Relaxed structures from a DFT study of interstitial Fe in Si (Fd-3m)

They can include metastable forms and reference structures, such as a clean host or a free molecule. Learned potentials proposed many of the starting structures, and made any amorphous part.

A periodic cell (FeSi256, net moment 2 μB), relaxed in DD-r2SCAN (8.5% exact exchange):
257
Lattice="-10.8755 10.8755 10.8755 10.8755 -10.8755 10.8755 10.8755 10.8755 -10.8755" pbc="T T T"
Si 9.512 6.802 -6.793
Si 6.802 9.512 -6.793
Si 5.436 5.437 -5.437
Si 10.872 5.438 -5.439
Si 8.152 8.153 -5.434
Si 5.438 10.872 -5.439
Si 4.077 4.077 -4.078
Si 9.515 4.078 -4.078
Si 14.952 4.078 -4.079
Si 6.794 6.795 -4.075
Si 12.229 6.794 -4.075
Si 4.077 9.516 -4.078
Si 9.512 9.512 -4.083
Si 6.793 12.23 -4.075
Si 4.078 14.953 -4.079
Si 5.438 2.719 -2.72
Si 10.874 2.719 -2.719
Si 16.312 2.719 -2.72
Si 2.718 5.439 -2.72
Si 8.156 5.437 -2.718
Si 13.594 5.437 -2.718
Si 5.436 8.156 -2.718
Si 10.872 8.158 -2.719
Si 2.718 10.875 -2.719
Si 8.158 10.872 -2.719
Si 5.436 13.594 -2.718
Si 2.718 16.312 -2.72
Si 9.515 1.359 -1.359
Si 14.953 1.36 -1.359
Si 6.797 4.077 -1.358
Si 12.234 4.078 -1.359
Si 4.077 6.797 -1.358
Si 9.515 6.797 -1.359
Si 1.359 9.516 -1.359
Si 6.797 9.516 -1.359
Si 4.077 12.234 -1.359
Si 1.359 14.953 -1.359
Si 5.437 -0.003 0.002
Si 10.875 0 0
Si 16.313 0.003 0.002
Si 2.731 2.731 -0.012
Si 8.155 2.718 0.001
Si 13.593 2.719 0
Si -0.004 5.437 0.002
Si 5.438 5.439 0
Si 10.874 5.438 0
Si 2.717 8.156 0.001
Si 8.156 8.157 0.001
Si -0.001 10.875 0
Si 5.437 10.875 0
Si 2.718 13.594 0
Si 0.002 16.314 0.002
Si 1.377 1.378 1.341
Si 9.516 -1.359 1.36
Si 14.955 -1.358 1.361
Si 6.795 1.358 1.361
Si 12.234 1.359 1.36
Si 17.677 1.363 1.356
Si 4.081 4.082 1.365
Si 9.515 4.078 1.36
Si 14.953 4.078 1.359
Si 1.358 6.796 1.361
Si 6.797 6.798 1.36
Si 12.234 6.798 1.359
Si -1.36 9.516 1.36
Si 4.077 9.516 1.36
Si 9.516 9.516 1.36
Si 1.359 12.235 1.36
Si 6.797 12.235 1.359
Si -1.359 14.955 1.361
Si 4.078 14.953 1.359
Si 1.362 17.678 1.356
Si 5.437 -2.717 2.716
Si 10.875 -2.719 2.719
Si 16.313 -2.717 2.722
Fe -0.001 0 2.719
Si 2.728 0 2.719
Si 8.156 0 2.719
Si 13.594 0 2.719
Si 19.022 0 2.719
Si -0.001 2.729 2.719
Si 5.437 2.717 2.722
Si 10.875 2.719 2.719
Si 16.313 2.717 2.716
Si -2.718 5.437 2.716
Si 2.717 5.437 2.722
Si 8.156 5.438 2.72
Si 13.594 5.438 2.718
Si -0.001 8.157 2.719
Si 5.437 8.157 2.72
Si 10.875 8.157 2.719
Si -2.719 10.875 2.719
Si 2.718 10.875 2.719
Si 8.156 10.875 2.719
Si -0.001 13.594 2.719
Si 5.437 13.594 2.718
Si -2.718 16.314 2.722
Si 2.717 16.314 2.716
Si -0.001 19.022 2.719
Si 9.515 -4.078 4.078
Si 14.953 -4.078 4.079
Si 1.377 -1.378 4.097
Si 6.795 -1.358 4.077
Si 12.234 -1.359 4.078
Si -1.379 1.378 4.097
Si 4.073 1.363 4.082
Si 9.516 1.359 4.078
Si 14.955 1.358 4.077
Si 1.362 4.073 4.082
Si 6.797 4.078 4.079
Si 12.235 4.078 4.078
Si -1.359 6.796 4.077
Si 4.078 6.798 4.079
Si 9.516 6.798 4.079
Si -4.079 9.516 4.078
Si 1.359 9.516 4.078
Si 6.797 9.516 4.079
Si -1.36 12.235 4.078
Si 4.077 12.235 4.078
Si -4.079 14.953 4.079
Si 1.358 14.955 4.077
Si 5.438 -5.439 5.438
Si 10.874 -5.438 5.438
Si 8.155 -2.718 5.437
Si 13.593 -2.719 5.438
Si -0.001 0 5.448
Si 5.437 0.003 5.436
Si 10.875 0 5.438
Si 2.722 2.723 5.442
Si 8.157 2.719 5.438
Si 13.595 2.718 5.437
Si -5.439 5.439 5.438
Si 0.002 5.437 5.436
Si 5.438 5.439 5.438
Si 10.876 5.438 5.438
Si -2.718 8.156 5.437
Si 2.718 8.157 5.438
Si 8.157 8.158 5.439
Si -5.438 10.875 5.438
Si -0.001 10.875 5.438
Si 5.437 10.876 5.438
Si -2.719 13.594 5.438
Si 2.717 13.595 5.437
Si 2.731 -2.731 5.451
Si -2.732 2.731 5.451
Si 9.515 -6.797 6.797
Si 6.797 -4.077 6.796
Si 12.234 -4.078 6.797
Si 4.081 -1.354 6.801
Si 9.515 -1.359 6.797
Si 1.362 1.363 6.792
Si 6.797 1.36 6.797
Si 12.235 1.359 6.797
Si -1.355 4.082 6.801
Si 4.08 4.081 6.8
Si 9.516 4.078 6.797
Si -4.078 6.797 6.796
Si 1.359 6.798 6.797
Si 6.798 6.798 6.797
Si 12.235 6.797 6.797
Si -6.798 9.516 6.797
Si -1.36 9.516 6.797
Si 4.077 9.517 6.797
Si 9.517 9.517 6.799
Si -4.078 12.234 6.797
Si 1.359 12.235 6.797
Si 6.797 12.235 6.797
Si 10.872 -8.158 8.157
Si 8.156 -5.437 8.156
Si 5.438 -2.719 8.158
Si 10.874 -2.719 8.157
Si 2.717 0.003 8.156
Si 8.156 0.001 8.157
Si 0.002 2.717 8.156
Si 5.438 2.719 8.158
Si 10.876 2.719 8.157
Si -2.719 5.439 8.158
Si 2.718 5.439 8.158
Si 8.156 5.437 8.156
Si -5.437 8.156 8.156
Si 0 8.157 8.157
Si 5.436 8.157 8.156
Si 10.878 8.158 8.157
Si -8.159 10.872 8.157
Si -2.719 10.875 8.157
Si 2.718 10.876 8.157
Si 8.158 10.878 8.157
Si 9.512 -9.513 9.522
Si 6.794 -6.795 9.514
Si 12.229 -6.794 9.513
Si 4.077 -4.077 9.516
Si 9.515 -4.078 9.516
Si 1.358 -1.358 9.515
Si 6.797 -1.359 9.517
Si -1.359 1.358 9.515
Si 4.078 1.36 9.517
Si 9.516 1.36 9.517
Si -4.078 4.077 9.516
Si 1.359 4.078 9.517
Si 6.798 4.078 9.517
Si -6.795 6.795 9.514
Si -1.359 6.798 9.517
Si 4.078 6.798 9.517
Si 9.521 6.794 9.513
Si -9.513 9.512 9.521
Si -4.078 9.516 9.516
Si 1.359 9.516 9.517
Si 6.793 9.521 9.513
Si -6.794 12.23 9.513
Si 8.152 -8.153 10.872
Si 5.436 -5.437 10.876
Si 2.717 -2.718 10.875
Si 8.156 -2.718 10.876
Si -0.001 0 10.876
Si 5.437 0.001 10.876
Si -2.718 2.718 10.875
Si 2.718 2.719 10.876
Si 8.157 2.72 10.877
Si -5.437 5.437 10.876
Si 0 5.438 10.876
Si 5.436 5.437 10.876
Si 8.143 8.144 10.863
Si -8.153 8.153 10.872
Si -2.719 8.157 10.876
Si 2.719 8.158 10.877
Si 9.512 -6.802 12.232
Si 6.797 -4.078 12.235
Si 4.077 -1.359 12.235
Si 1.359 1.359 12.235
Si 6.797 1.36 12.236
Si -1.36 4.078 12.235
Si 4.077 4.078 12.236
Si -4.078 6.797 12.235
Si 1.359 6.798 12.235
Si 6.793 6.794 12.24
Si -6.803 9.512 12.232
Si 9.497 9.497 12.217
Si 5.437 -2.719 13.594
Si 2.718 0 13.595
Si -0.001 2.719 13.595
Si 5.437 2.719 13.595
Si -2.719 5.438 13.594
Si 2.718 5.438 13.595
Si 6.793 -6.794 14.949
Si -6.794 6.794 14.949
Si 4.077 -4.078 14.953
Si 1.359 -1.359 14.954
Si -1.36 1.359 14.954
Si 4.077 1.359 14.955
Si -4.078 4.078 14.953
Si 1.359 4.078 14.955
Si 2.718 -2.719 16.313
Si -0.001 0 16.313
Si -2.719 2.719 16.313
Si 2.717 2.718 16.315
Si 1.358 1.358 17.674
Si -0.001 0 21.741

A periodic cell (FeSi256, charge +1, net moment 3 μB), relaxed in r2SCAN:
257
Lattice="-10.8885 10.8885 10.8885 10.8885 -10.8885 10.8885 10.8885 10.8885 -10.8885" pbc="T T T"
Si 10.893 8.164 -8.165
Si 8.208 10.883 -8.172
Si 6.84 9.492 -6.809
Si 6.811 14.963 -6.802
Si 10.887 5.445 -5.442
Si 8.181 8.151 -5.41
Si 4.081 4.08 -4.081
Si 9.525 4.082 -4.084
Si 14.969 4.085 -4.086
Si 6.796 6.796 -4.073
Si 12.25 6.807 -4.084
Si 9.536 9.537 -4.073
Si 6.811 12.253 -4.092
Si 4.093 14.991 -4.064
Si 5.444 2.721 -2.722
Si 2.722 5.443 -2.721
Si 8.168 5.44 -2.718
Si 13.611 5.446 -2.724
Si 5.443 8.169 -2.72
Si 10.892 8.164 -2.718
Si 2.726 10.887 -2.721
Si 8.163 10.889 -2.72
Si 5.445 13.606 -2.721
Si 2.718 16.344 -2.711
Si 4.083 1.36 -1.361
Si 9.526 1.364 -1.36
Si 14.962 1.37 -1.369
Si 1.361 4.082 -1.36
Si 6.803 4.082 -1.36
Si 12.245 4.088 -1.367
Si 4.079 6.807 -1.36
Si 9.526 6.806 -1.36
Si 14.968 6.806 -1.36
Si 1.361 9.526 -1.362
Si 6.804 9.528 -1.359
Si 4.084 12.248 -1.359
Si 1.362 14.97 -1.358
Si 0.005 0.001 -0.002
Si 5.444 -0.001 -0.001
Si 10.886 0.001 0.003
Si 2.723 2.722 0
Si 8.164 2.722 0.001
Si 13.606 2.726 -0.008
Si 0.003 5.448 -0.002
Si 5.443 5.446 -0.001
Si 10.888 5.444 0
Si 2.721 8.167 0.002
Si 8.166 8.166 0.001
Si 0 10.888 0
Si 5.444 10.888 0.003
Si 2.723 13.609 0.001
Si 0.002 16.33 0.002
Si 17.729 1.357 1.325
Si 4.084 -1.359 1.363
Si 9.525 -1.36 1.362
Si 1.364 1.36 1.361
Si 6.803 1.361 1.36
Si 12.258 1.364 1.355
Si -1.353 4.094 1.37
Si 4.083 4.084 1.36
Si 9.527 4.082 1.359
Si 14.968 4.074 1.355
Si 1.361 6.807 1.363
Si 6.805 6.804 1.361
Si 12.25 6.805 1.359
Si -1.361 9.527 1.361
Si 4.083 9.527 1.362
Si 9.528 9.527 1.361
Si 1.362 12.248 1.361
Si 6.805 12.249 1.362
Si -1.359 14.968 1.361
Si 4.084 14.971 1.361
Si 1.364 17.691 1.361
Si 5.444 -2.723 2.721
Si 10.886 -2.719 2.723
Si 2.724 0.002 2.724
Si 8.163 -0.001 2.722
Si 13.615 0.019 2.741
Si 0.006 2.723 2.722
Si 5.443 2.722 2.721
Si 10.887 2.718 2.721
Si 16.313 2.717 2.741
Si 2.723 5.445 2.721
Si 8.166 5.443 2.722
Si 13.615 5.445 2.721
Si -0.002 8.165 2.722
Si 5.444 8.165 2.722
Si 10.889 8.166 2.722
Si -2.722 10.888 2.721
Si 2.722 10.887 2.722
Si 8.167 10.888 2.722
Si 0.001 13.609 2.722
Si 5.445 13.611 2.722
Si -2.72 16.327 2.723
Si 2.724 16.331 2.722
Fe 16.304 0.029 2.75
Si 4.083 -4.083 4.082
Si 9.526 -4.082 4.086
Si 14.962 -4.091 4.092
Si 1.364 -1.361 4.083
Si 6.803 -1.362 4.083
Si 12.258 -1.367 4.087
Si -1.353 1.37 4.092
Si 4.084 1.363 4.085
Si 9.525 1.359 4.081
Si 1.364 4.085 4.085
Si 6.805 4.082 4.081
Si 12.23 4.102 4.073
Si -1.363 6.806 4.086
Si 4.083 6.805 4.083
Si 9.521 6.811 4.081
Si -4.083 9.529 4.083
Si 1.36 9.527 4.083
Si 6.803 9.53 4.082
Si -1.362 12.249 4.082
Si 4.08 12.252 4.082
Si -4.084 14.968 4.083
Si 1.358 14.974 4.081
Si -1.362 17.694 4.079
Si 14.898 1.435 4.157
Si 5.444 -5.444 5.443
Si 2.723 -2.722 5.444
Si 8.164 -2.721 5.444
Si 13.606 -2.73 5.448
Si 0.006 0 5.445
Si 5.443 -0.001 5.444
Si 10.887 -0.001 5.44
Si 16.313 0.019 5.439
Si -2.714 2.726 5.448
Si 2.723 2.724 5.447
Si 8.164 2.721 5.443
Si 0.001 5.446 5.444
Si 5.443 5.443 5.442
Si 10.877 5.455 5.448
Si -2.724 8.168 5.444
Si 2.722 8.166 5.443
Si 8.162 8.171 5.444
Si -5.444 10.889 5.444
Si -0.001 10.888 5.443
Si 5.442 10.891 5.442
Si -2.722 13.609 5.444
Si 2.719 13.613 5.443
Si -5.445 16.327 5.445
Si 13.548 2.784 5.506
Si 9.525 -6.806 6.805
Si 6.803 -4.082 6.805
Si 12.245 -4.089 6.81
Si 4.083 -1.362 6.806
Si 9.527 -1.363 6.804
Si 14.968 -1.367 6.797
Si 1.364 1.363 6.807
Si 6.805 1.359 6.804
Si 12.23 1.351 6.824
Si -1.356 4.088 6.81
Si 4.084 4.085 6.807
Si 9.524 4.081 6.803
Si -4.082 6.805 6.804
Si 1.362 6.807 6.805
Si 6.805 6.803 6.802
Si 12.251 6.808 6.803
Si -6.804 9.527 6.804
Si -1.363 9.529 6.805
Si 4.083 9.528 6.802
Si 9.529 9.527 6.802
Si -4.083 12.249 6.806
Si 6.804 12.249 6.802
Si 1.359 12.251 6.802
Si 10.887 -8.164 8.168
Si 8.168 -5.44 8.162
Si 5.443 -2.723 8.168
Si 10.888 -2.722 8.167
Si 2.723 -0.001 8.167
Si 8.166 0 8.165
Si 0.001 2.721 8.168
Si 5.443 2.72 8.165
Si 10.877 2.726 8.177
Si -2.723 5.444 8.167
Si 2.719 5.445 8.168
Si 8.164 5.442 8.164
Si -5.445 8.166 8.165
Si -0.005 8.164 8.162
Si 5.443 8.164 8.161
Si 10.89 8.168 8.164
Si -8.165 10.889 8.165
Si -2.722 10.889 8.168
Si 2.721 10.888 8.16
Si 8.168 10.889 8.161
Si -0.002 13.61 8.165
Si 5.444 13.611 8.16
Si 6.795 -6.795 9.518
Si 9.526 -4.082 9.528
Si 1.361 -1.359 9.529
Si 6.805 -1.362 9.527
Si -1.363 1.364 9.528
Si 4.083 1.36 9.527
Si 9.521 1.359 9.534
Si -4.082 4.082 9.527
Si 1.362 4.082 9.529
Si 6.805 4.08 9.525
Si -6.804 6.811 9.534
Si -1.363 6.806 9.528
Si 4.087 6.806 9.528
Si 9.535 6.797 9.519
Si -9.525 9.527 9.525
Si -4.083 9.527 9.527
Si 1.35 9.537 9.518
Si 6.821 9.511 9.515
Si 9.526 12.246 9.528
Si 5.449 10.883 10.847
Si 8.181 -8.132 10.873
Si 5.443 -5.442 10.891
Si 2.721 -2.72 10.89
Si 8.166 -2.721 10.888
Si -0.002 0 10.888
Si 5.444 0 10.888
Si -2.724 2.722 10.89
Si 2.722 2.72 10.888
Si 8.162 2.722 10.893
Si -5.445 5.443 10.888
Si -0.005 5.44 10.886
Si 5.443 5.439 10.886
Si -8.167 8.171 10.893
Si -2.723 8.166 10.888
Si 2.687 8.151 10.873
Si 8.176 8.156 10.878
Si 4.083 -1.36 12.249
Si 1.36 1.361 12.249
Si 4.083 4.08 12.25
Si -4.083 6.805 12.249
Si 6.821 6.793 12.234
Si 4.087 9.492 12.214
Si 9.539 9.511 12.234
Si 6.804 -4.081 12.25
Si 6.803 1.359 12.252
Si -1.363 4.082 12.251
Si 1.35 6.796 12.259
Si 8.163 -5.442 13.612
Si 5.444 -2.719 13.61
Si 2.722 0 13.609
Si -0.001 2.721 13.61
Si 5.442 2.719 13.613
Si -2.722 5.446 13.611
Si 2.721 5.438 13.61
Si 5.449 8.125 13.605
Si 4.084 -4.081 14.97
Si 1.362 -1.361 14.97
Si -1.361 1.36 14.971
Si 4.08 1.36 14.974
Si -4.083 4.084 14.971
Si 1.359 4.08 14.973
Si 5.445 -5.443 16.328
Si 2.723 -2.721 16.331
Si 0.001 0 16.331
Si -2.722 2.722 16.331
Si 2.719 2.721 16.335
Si -0.002 5.443 16.332
Si 1.358 1.359 17.696

A periodic cell (FeSi256, net moment 2 μB), relaxed in r2SCAN:
257
Lattice="-10.8885 10.8885 10.8885 10.8885 -10.8885 10.8885 10.8885 10.8885 -10.8885" pbc="T T T"
Si 9.523 6.812 -6.802
Si 6.811 9.524 -6.802
Si 5.443 5.443 -5.444
Si 10.885 5.445 -5.446
Si 8.162 8.162 -5.44
Si 5.445 10.885 -5.446
Si 4.082 4.082 -4.083
Si 9.526 4.083 -4.083
Si 14.97 4.083 -4.084
Si 6.802 6.802 -4.08
Si 12.244 6.802 -4.08
Si 4.082 9.527 -4.083
Si 9.523 9.524 -4.089
Si 6.801 12.244 -4.08
Si 4.082 14.971 -4.084
Si 5.445 2.722 -2.723
Si 10.887 2.722 -2.722
Si 16.331 2.722 -2.723
Si 2.722 5.445 -2.723
Si 8.166 5.443 -2.721
Si 13.61 5.443 -2.721
Si 5.443 8.166 -2.721
Si 10.885 8.168 -2.723
Si 2.722 10.888 -2.722
Si 8.168 10.885 -2.723
Si 5.443 13.611 -2.721
Si 2.722 16.332 -2.723
Si 9.526 1.361 -1.361
Si 14.971 1.361 -1.361
Si 6.805 4.082 -1.36
Si 12.248 4.083 -1.36
Si 4.082 6.805 -1.36
Si 9.526 6.806 -1.361
Si 1.36 9.527 -1.361
Si 6.805 9.527 -1.361
Si 4.082 12.249 -1.36
Si 1.361 14.971 -1.361
Si 5.443 -0.003 0.002
Si 10.888 0 0
Si 16.333 0.003 0.002
Si 2.734 2.735 -0.012
Si 8.165 2.721 0.001
Si 13.61 2.722 0
Si -0.004 5.443 0.002
Si 5.445 5.445 0
Si 10.887 5.444 0
Si 2.72 8.165 0.001
Si 8.166 8.166 0.001
Si -0.001 10.888 0
Si 5.444 10.888 0
Si 2.722 13.61 0
Si 0.002 16.334 0.002
Si 1.379 1.38 1.343
Si 9.527 -1.361 1.361
Si 14.973 -1.36 1.362
Si 6.803 1.36 1.362
Si 12.249 1.361 1.361
Si 17.7 1.364 1.358
Si 4.086 4.086 1.366
Si 9.526 4.083 1.362
Si 14.971 4.083 1.361
Si 1.359 6.804 1.362
Si 6.805 6.806 1.362
Si 12.249 6.806 1.361
Si -1.362 9.527 1.361
Si 4.082 9.527 1.362
Si 9.527 9.527 1.361
Si 1.36 12.25 1.361
Si 6.805 12.249 1.361
Si -1.36 14.973 1.362
Si 4.082 14.971 1.361
Si 1.364 17.7 1.358
Si 5.443 -2.72 2.719
Si 10.888 -2.722 2.722
Si 16.333 -2.72 2.725
Fe -0.001 0 2.722
Si 2.728 0 2.722
Si 8.166 0 2.722
Si 13.61 0 2.722
Si 19.047 0 2.722
Si -0.001 2.729 2.722
Si 5.443 2.72 2.725
Si 10.888 2.722 2.722
Si 16.333 2.72 2.719
Si -2.721 5.443 2.719
Si 2.72 5.443 2.725
Si 8.166 5.444 2.723
Si 13.61 5.444 2.722
Si -0.001 8.166 2.722
Si 5.444 8.166 2.723
Si 10.888 8.166 2.722
Si -2.723 10.888 2.722
Si 2.721 10.888 2.722
Si 8.166 10.888 2.722
Si -0.001 13.611 2.722
Si 5.444 13.611 2.722
Si -2.721 16.334 2.725
Si 2.72 16.334 2.719
Si -0.001 19.048 2.722
Si 9.526 -4.083 4.083
Si 14.971 -4.083 4.084
Si 1.379 -1.38 4.102
Si 6.803 -1.36 4.082
Si 12.249 -1.361 4.083
Si -1.38 1.38 4.102
Si 4.076 1.364 4.087
Si 9.527 1.361 4.083
Si 14.973 1.36 4.082
Si 1.364 4.077 4.087
Si 6.805 4.083 4.084
Si 12.25 4.083 4.083
Si -1.36 6.804 4.082
Si 4.082 6.805 4.084
Si 9.527 6.806 4.084
Si -4.083 9.527 4.083
Si 1.36 9.527 4.083
Si 6.805 9.528 4.084
Si -1.362 12.249 4.083
Si 4.082 12.25 4.083
Si -4.083 14.971 4.084
Si 1.359 14.973 4.082
Si 5.445 -5.445 5.445
Si 10.887 -5.444 5.444
Si 8.165 -2.721 5.443
Si 13.61 -2.722 5.445
Si 5.443 0.003 5.442
Si 10.888 0 5.444
Si 2.726 2.726 5.448
Si 8.166 2.722 5.444
Si 13.611 2.721 5.443
Si -5.446 5.445 5.445
Si 0.002 5.443 5.442
Si 5.445 5.445 5.444
Si 10.889 5.444 5.444
Si -2.721 8.165 5.443
Si 2.722 8.167 5.445
Si 8.167 8.168 5.446
Si -5.445 10.888 5.444
Si -0.001 10.888 5.444
Si 5.444 10.889 5.444
Si -2.723 13.61 5.444
Si 2.72 13.612 5.443
Si 2.734 -2.735 5.457
Si -0.001 0 5.451
Si -2.735 2.735 5.457
Si 9.526 -6.806 6.805
Si 6.805 -4.082 6.805
Si 12.248 -4.083 6.805
Si 4.086 -1.356 6.809
Si 9.526 -1.361 6.805
Si 1.364 1.364 6.799
Si 6.805 1.361 6.805
Si 12.25 1.361 6.805
Si -1.356 4.086 6.809
Si 4.085 4.086 6.808
Si 9.528 4.083 6.805
Si -4.083 6.805 6.805
Si 1.361 6.805 6.805
Si 6.806 6.806 6.805
Si 12.249 6.806 6.805
Si -6.806 9.527 6.805
Si -1.361 9.527 6.805
Si 4.082 9.528 6.805
Si 9.528 9.528 6.807
Si -4.083 12.249 6.805
Si 6.805 12.25 6.805
Si 1.36 12.25 6.805
Si 10.885 -8.168 8.168
Si 8.166 -5.443 8.166
Si 5.445 -2.722 8.168
Si 10.887 -2.722 8.167
Si 2.72 0.003 8.165
Si 8.166 0.001 8.167
Si 0.002 2.72 8.165
Si 5.445 2.722 8.168
Si 10.889 2.722 8.167
Si -2.723 5.445 8.168
Si 2.722 5.445 8.168
Si 8.166 5.443 8.166
Si -5.444 8.166 8.166
Si 0 8.166 8.167
Si 5.443 8.166 8.166
Si 10.891 8.168 8.168
Si -8.169 10.885 8.168
Si -2.723 10.888 8.167
Si 2.722 10.889 8.167
Si 8.168 10.891 8.168
Si 9.523 -9.524 9.534
Si 6.802 -6.803 9.525
Si 12.244 -6.802 9.524
Si 4.082 -4.082 9.528
Si 9.526 -4.083 9.528
Si 1.359 -1.36 9.526
Si 6.805 -1.36 9.528
Si -1.36 1.36 9.526
Si 4.082 1.361 9.528
Si 9.527 1.362 9.528
Si -4.083 4.082 9.528
Si 1.361 4.083 9.528
Si 6.806 4.083 9.529
Si -6.803 6.802 9.525
Si -1.361 6.806 9.528
Si 4.082 6.806 9.529
Si 9.532 6.802 9.524
Si -9.525 9.524 9.534
Si -4.084 9.527 9.528
Si 1.361 9.528 9.528
Si 6.801 9.533 9.524
Si -6.803 12.244 9.524
Si 8.162 -8.162 10.885
Si 5.443 -5.443 10.889
Si 2.72 -2.721 10.887
Si 8.166 -2.722 10.889
Si -0.001 0 10.889
Si 5.444 0.001 10.889
Si -2.721 2.721 10.887
Si 2.722 2.722 10.889
Si 8.167 2.723 10.89
Si -5.444 5.443 10.889
Si 0 5.444 10.889
Si 5.443 5.443 10.889
Si -8.163 8.162 10.885
Si -2.722 8.166 10.889
Si 2.723 8.168 10.89
Si 8.153 8.154 10.876
Si 9.523 -6.812 12.246
Si 6.805 -4.083 12.249
Si 4.082 -1.361 12.249
Si 1.36 1.361 12.25
Si -1.361 4.083 12.249
Si -4.084 6.806 12.249
Si -6.812 9.524 12.246
Si 9.508 9.509 12.231
Si 6.805 1.362 12.25
Si 4.082 4.083 12.251
Si 1.361 6.806 12.25
Si 6.801 6.802 12.255
Si 5.444 -2.722 13.61
Si 2.721 0 13.611
Si -0.001 2.722 13.611
Si 5.444 2.722 13.612
Si -2.723 5.444 13.61
Si 2.722 5.444 13.612
Si 6.801 -6.802 14.967
Si 4.082 -4.083 14.971
Si 1.36 -1.361 14.972
Si -1.362 1.361 14.972
Si 4.082 1.361 14.972
Si -4.083 4.083 14.971
Si 1.36 4.083 14.972
Si -6.803 6.802 14.967
Si 2.722 -2.722 16.333
Si -0.001 0 16.333
Si -2.723 2.722 16.333
Si 2.72 2.721 16.334
Si 1.359 1.36 17.696
Si -0.001 0 21.77
